Relaxed structures: R-3m Ba2NF(10-14) on F-43m LiAlSi(110)

3 cells of Ba2NF(10-14) on 4 of LiAlSi(110), with [20-2-1] along [1-10]; the film is strained by +4.2% and −0.9% in the plane and −0.8% along its normal. The learned potential PET-MAD placed the film on the substrate, for up to three pairs of terminations. DFT then relaxed up to 6 Å on each side of the interface, with the rest of the substrate held and the rest of the film rigid, and the same atoms of each slab alone.

The interface (44 Al, 48 Ba, 24 F, 44 Li, 24 N and 44 Si atoms), relaxed in r2SCAN+rVV10:
228
Lattice="8.3562 0 0 0 11.8175 0 0 0 57.6" pbc="T T F"
Li 0.003 0.161 6.925
Li 4.181 0.161 6.925
Li 0.003 6.07 6.925
Li 4.181 6.07 6.925
Si 2.091 4.47 7.176
Si 6.269 4.47 7.176
Si 2.091 10.379 7.176
Si 6.269 10.379 7.176
Al 0.001 3.345 7.713
Al 4.179 3.345 7.713
Al 0.001 9.253 7.713
Al 4.179 9.253 7.713
Si 0.004 1.431 9.312
Si 4.182 1.431 9.312
Al 2.093 5.857 9.281
Al 6.271 5.857 9.281
Si 0.004 7.339 9.312
Si 4.182 7.339 9.312
Al 2.093 11.766 9.281
Al 6.271 11.766 9.281
Li 2.09 2.922 9.379
Li 6.268 2.922 9.379
Li 2.09 8.831 9.379
Li 6.268 8.831 9.379
Li 0.001 0.005 11.415
Li 4.179 0.005 11.415
Al 0.002 2.965 11.404
Al 4.18 2.965 11.404
Si 2.091 4.444 11.43
Si 6.269 4.444 11.43
Li 0.001 5.914 11.415
Li 4.179 5.914 11.415
Al 0.002 8.874 11.404
Al 4.18 8.874 11.404
Si 2.091 10.353 11.43
Si 6.269 10.353 11.43
Al 2.089 0 13.49
Al 6.267 0 13.49
Si 0 1.477 13.49
Si 4.178 1.477 13.49
Li 2.089 2.954 13.49
Li 6.267 2.954 13.49
Al 2.089 5.909 13.49
Al 6.267 5.909 13.49
Si 0 7.386 13.49
Si 4.178 7.386 13.49
Li 2.089 8.863 13.49
Li 6.267 8.863 13.49
Li 0 0 15.579
Li 4.178 0 15.579
Al 0 2.954 15.579
Al 4.178 2.954 15.579
Si 2.089 4.432 15.579
Si 6.267 4.432 15.579
Li 0 5.909 15.579
Li 4.178 5.909 15.579
Al 0 8.863 15.579
Al 4.178 8.863 15.579
Si 2.089 10.34 15.579
Si 6.267 10.34 15.579
Al 2.089 0 17.669
Al 6.267 0 17.669
Si 0 1.477 17.669
Si 4.178 1.477 17.669
Li 2.089 2.954 17.669
Li 6.267 2.954 17.669
Al 2.089 5.909 17.669
Al 6.267 5.909 17.669
Si 0 7.386 17.669
Si 4.178 7.386 17.669
Li 2.089 8.863 17.669
Li 6.267 8.863 17.669
Li 0 0 19.758
Li 4.178 0 19.758
Al 0 2.954 19.758
Al 4.178 2.954 19.758
Si 2.089 4.432 19.758
Si 6.267 4.432 19.758
Li 0 5.909 19.758
Li 4.178 5.909 19.758
Al 0 8.863 19.758
Al 4.178 8.863 19.758
Si 2.089 10.34 19.758
Si 6.267 10.34 19.758
Al 2.089 0 21.847
Al 6.267 0 21.847
Si 0 1.477 21.847
Si 4.178 1.477 21.847
Li 2.089 2.954 21.847
Li 6.267 2.954 21.847
Al 2.089 5.909 21.847
Al 6.267 5.909 21.847
Si 0 7.386 21.847
Si 4.178 7.386 21.847
Li 2.089 8.863 21.847
Li 6.267 8.863 21.847
Si 2.1 4.419 23.918
Si 6.263 4.419 23.935
Li 0 5.889 23.894
Li 4.186 5.912 23.933
Al 0 8.934 23.884
Al 4.177 8.89 23.93
Si 2.093 10.377 23.915
Si 6.26 10.378 23.906
Li 0.001 0.042 23.973
Li 4.173 0.058 24.017
Al 4.181 2.925 24.019
Al 0.001 2.974 23.976
Al 2.102 5.959 25.921
Si 0.01 7.418 25.919
Al 2.106 0.021 26.05
Al 6.242 0.031 26.023
Al 6.256 5.947 25.965
Li 2.192 8.905 25.981
Li 6.206 8.893 25.955
Si 8.352 1.441 26.132
Li 2.203 2.97 26.066
Li 6.133 2.982 26.1
Si 4.19 7.394 26.053
Si 4.175 1.43 26.304
Al 0.033 9.195 27.643
Al 8.342 3.321 27.719
Si 2.007 4.611 28.018
Si 6.293 10.386 28.02
Si 6.315 4.614 28.096
Li 8.339 6.155 28.065
Si 2.129 10.392 28.07
Al 4.234 8.811 28.272
Li 3.983 6.338 28.397
Al 4.128 3.636 28.81
Li 4.245 11.545 29.009
Li 0.014 11.575 28.964
N 4.244 7.802 29.898
Ba 2.308 1.464 30.739
Ba 6.176 1.708 30.663
N 4.121 3.541 30.687
Ba 5.927 5.822 30.93
Ba 2.253 9.304 30.929
Ba 6.118 9.592 30.94
F 8.298 11.734 30.944
Ba 1.9 5.511 31.02
N 4.332 11.657 31.089
F 8.249 7.545 31.209
F 8 4.172 31.429
Ba 4.032 3.555 33.541
F 6.371 1.733 33.604
N 2.332 5.673 33.735
F 6.367 9.526 33.737
Ba 0.297 11.481 33.73
Ba 4.088 11.543 33.67
N 2.114 1.677 33.755
Ba 0.205 3.521 33.844
F 6.213 5.685 33.766
Ba 0.224 7.538 33.85
N 2.175 9.467 33.802
Ba 4.03 7.578 33.891
Ba 1.981 1.587 36.533
Ba 1.981 5.527 36.533
Ba 1.981 9.466 36.533
Ba 6.554 1.761 36.57
N 0.086 3.639 36.556
F 4.263 3.646 36.553
Ba 6.554 5.7 36.57
N 0.086 7.578 36.556
F 4.263 7.585 36.553
Ba 6.554 9.639 36.57
N 0.086 11.517 36.556
F 4.263 11.524 36.553
Ba 8.28 3.557 39.334
Ba 8.28 7.496 39.334
Ba 8.28 11.435 39.334
F 2.205 1.676 39.353
N 6.385 1.669 39.356
Ba 4.497 3.73 39.371
F 2.205 5.615 39.353
N 6.385 5.608 39.356
Ba 4.497 7.669 39.371
N 6.385 9.547 39.356
F 2.205 9.554 39.353
Ba 4.497 11.609 39.371
Ba 6.223 1.587 42.135
Ba 6.223 5.527 42.135
Ba 6.223 9.466 42.135
Ba 2.44 1.761 42.172
F 0.148 3.646 42.154
N 4.328 3.639 42.157
Ba 2.44 5.7 42.172
F 0.148 7.585 42.154
N 4.328 7.578 42.157
Ba 2.44 9.639 42.172
F 0.148 11.524 42.154
N 4.328 11.517 42.157
Ba 4.166 3.557 44.935
Ba 4.166 7.496 44.935
Ba 4.166 11.435 44.935
N 2.271 1.669 44.958
F 6.448 1.676 44.955
Ba 0.383 3.73 44.973
N 2.271 5.608 44.958
F 6.448 5.615 44.955
Ba 0.383 7.669 44.973
N 2.271 9.547 44.958
F 6.448 9.554 44.955
Ba 0.383 11.609 44.973
Ba 2.162 1.708 47.763
Ba 6.712 1.716 47.782
N 0.287 3.674 47.84
Ba 2.162 5.647 47.763
Ba 6.712 5.655 47.782
N 0.287 7.613 47.84
Ba 2.162 9.586 47.763
Ba 6.712 9.594 47.782
N 0.287 11.552 47.84
F 4.435 3.681 47.874
F 4.435 7.62 47.874
F 4.435 11.56 47.874
N 6.496 1.742 50.336
N 6.496 5.681 50.336
N 6.496 9.62 50.336
F 2.481 1.708 50.502
Ba 0.088 3.659 50.498
F 2.481 5.647 50.502
Ba 0.088 7.598 50.498
F 2.481 9.587 50.502
Ba 0.088 11.537 50.498
Ba 4.757 3.728 50.632
Ba 4.757 7.668 50.632
Ba 4.757 11.607 50.632

The strained slab of R-3m Ba2NF(10-14) alone (48 Ba, 24 F and 24 N atoms), relaxed in r2SCAN+rVV10:
96
Lattice="8.3562 0 0 0 11.8175 0 0 0 33.6" pbc="T T F"
Ba 6.064 1.699 6.976
Ba 6.06 5.637 6.975
Ba 6.061 9.576 6.975
Ba 2.369 1.673 7.082
F 8.316 3.836 7.107
Ba 2.365 5.612 7.083
F 8.327 7.772 7.106
Ba 2.364 9.552 7.083
F 8.326 11.708 7.106
N 4.313 3.719 7.274
N 4.311 7.661 7.274
N 4.314 11.601 7.275
N 2.14 1.697 9.735
F 6.353 1.717 9.686
N 2.139 5.636 9.734
F 6.352 5.656 9.686
N 2.139 9.575 9.734
F 6.353 9.594 9.685
Ba 0.262 3.662 9.797
Ba 4.096 3.651 9.822
Ba 0.261 7.601 9.796
Ba 4.095 7.591 9.822
Ba 0.262 11.541 9.797
Ba 4.097 11.53 9.822
Ba 2.015 1.644 12.583
Ba 6.589 1.818 12.621
N 0.12 3.696 12.606
F 4.297 3.703 12.603
Ba 2.015 5.584 12.583
Ba 6.589 5.757 12.621
N 0.12 7.635 12.606
F 4.297 7.642 12.603
Ba 2.015 9.523 12.583
Ba 6.589 9.696 12.621
N 0.12 11.574 12.606
F 4.297 11.581 12.603
F 2.24 1.733 15.404
N 6.419 1.726 15.407
Ba 8.315 3.614 15.384
Ba 4.532 3.787 15.422
F 2.24 5.672 15.404
N 6.419 5.665 15.407
Ba 8.315 7.553 15.384
Ba 4.532 7.726 15.422
F 2.24 9.611 15.404
N 6.419 9.604 15.407
Ba 8.315 11.492 15.384
Ba 4.532 11.666 15.422
Ba 6.258 1.644 18.185
Ba 2.475 1.818 18.223
F 0.183 3.703 18.205
N 4.362 3.696 18.208
Ba 6.258 5.584 18.185
Ba 2.475 5.757 18.223
F 0.183 7.642 18.205
N 4.362 7.635 18.208
Ba 6.258 9.523 18.185
Ba 2.475 9.696 18.223
F 0.183 11.581 18.205
N 4.362 11.574 18.208
N 2.305 1.726 21.009
F 6.482 1.733 21.006
Ba 4.201 3.614 20.986
Ba 0.418 3.787 21.023
N 2.305 5.665 21.009
F 6.482 5.672 21.006
Ba 4.201 7.553 20.986
Ba 0.418 7.726 21.023
N 2.305 9.604 21.009
F 6.482 9.611 21.006
Ba 4.201 11.492 20.986
Ba 0.418 11.666 21.023
Ba 2.197 1.765 23.814
Ba 6.747 1.773 23.832
Ba 2.197 5.704 23.814
Ba 6.747 5.712 23.832
Ba 2.197 9.643 23.814
Ba 6.747 9.651 23.832
N 0.322 3.731 23.89
F 4.469 3.738 23.925
N 0.322 7.67 23.89
F 4.469 7.677 23.925
N 0.322 11.609 23.89
F 4.469 11.617 23.925
N 6.53 1.799 26.387
N 6.53 5.738 26.387
N 6.53 9.677 26.387
Ba 0.122 3.716 26.548
Ba 0.122 7.655 26.548
Ba 0.122 11.594 26.548
F 2.516 1.765 26.552
F 2.516 5.704 26.552
F 2.516 9.644 26.552
Ba 4.791 3.785 26.683
Ba 4.791 7.725 26.683
Ba 4.791 11.664 26.683
